Relaxed structures from a DFT study of gaseous InCl2(NEtMe); name: dichloro(ethylmethylamido)indium

They can include metastable forms and fragments. An ion may have rearranged or come apart. Learned potentials proposed many of the starting structures.

The neutral form of InCl2(NEtMe) (3 C, 2 Cl, 8 H, 1 In and 1 N atoms, singlet), relaxed in ωB97X-D3(BJ):
15
pbc="F F F"
In -0.444 0.84 1.714
Cl 0.847 1.176 3.603
Cl -2.598 1.611 1.917
C -1.557 -0.005 -1.176
C -0.096 -0.405 -1.065
N 0.489 -0.058 0.217
C 1.886 -0.431 0.353
H -1.685 1.084 -1.063
H -2.17 -0.503 -0.406
H -1.965 -0.288 -2.157
H 0.002 -1.498 -1.229
H 0.483 0.08 -1.877
H 2.275 -0.145 1.342
H 2.511 0.066 -0.413
H 2.023 -1.524 0.239

The cation of InCl2(NEtMe) (3 C, 2 Cl, 8 H, 1 In and 1 N atoms, charge +1, doublet), relaxed in ωB97X-D3(BJ):
15
pbc="F F F"
In -0.333 2.006 -0.12
Cl -0.574 2.888 1.935
Cl -0.647 2.52 -2.288
C -1.717 -0.59 0.116
C -0.268 -1.052 0.158
N 0.637 0.064 0.013
C 2.044 -0.205 -0.109
H -1.962 -0.123 -0.856
H -1.943 0.098 0.952
H -2.41 -1.436 0.231
H -0.024 -1.556 1.114
H -0.04 -1.789 -0.636
H 2.637 0.644 0.261
H 2.275 -0.336 -1.186
H 2.324 -1.132 0.415

The anion of InCl2(NEtMe) (3 C, 2 Cl, 8 H, 1 In and 1 N atoms, charge -1, doublet), relaxed in ωB97X-D3(BJ):
15
pbc="F F F"
In -0.649 0.155 1.984
Cl 0.975 1.01 3.616
Cl -2.377 1.891 1.821
C -1.556 -0.005 -1.231
C -0.109 -0.432 -1.015
N 0.469 0.121 0.188
C 1.853 -0.275 0.327
H -1.646 1.091 -1.201
H -2.215 -0.402 -0.441
H -1.933 -0.371 -2.201
H -0.051 -1.548 -1.037
H 0.495 -0.097 -1.89
H 2.276 0.125 1.261
H 2.464 0.118 -0.515
H 2.003 -1.381 0.334
